Relaxed structures: CuAl with Pt on 4 of 10 Cu sites and Bi on 1 of 10 Al sites

The cell and atoms relaxed within their starting symmetry. The learned potential PET-MAD chose the sites of any additives.

The crystal (Al9BiCu6Pt4), relaxed in r2SCAN:
20
Lattice="6.5528 0.0864 -0.0253 2.7764 5.9963 -0.0379 2.7127 1.752 7.777" pbc="T T T"
Cu 6.636 0.189 0.294
Cu 3.321 3.503 0.395
Al 4.105 1.093 0.642
Pt 7.257 4.656 1.026
Al 1.32 1.968 1.372
Al 5.339 3.428 1.917
Al 9.36 5.003 2.461
Pt 3.367 2.288 2.879
Al 6.544 5.835 3.213
Cu 7.794 0.907 3.546
Cu 7.372 3.388 3.507
Cu 4.68 4.353 4.165
Al 5.429 1.948 4.465
Pt 8.539 5.527 4.846
Al 2.707 2.889 5.251
Al 6.733 4.197 5.834
Bi 4.419 6.203 6.168
Pt 4.745 3.106 6.754
Al 7.886 6.713 7.168
Cu 8.733 4.28 7.386
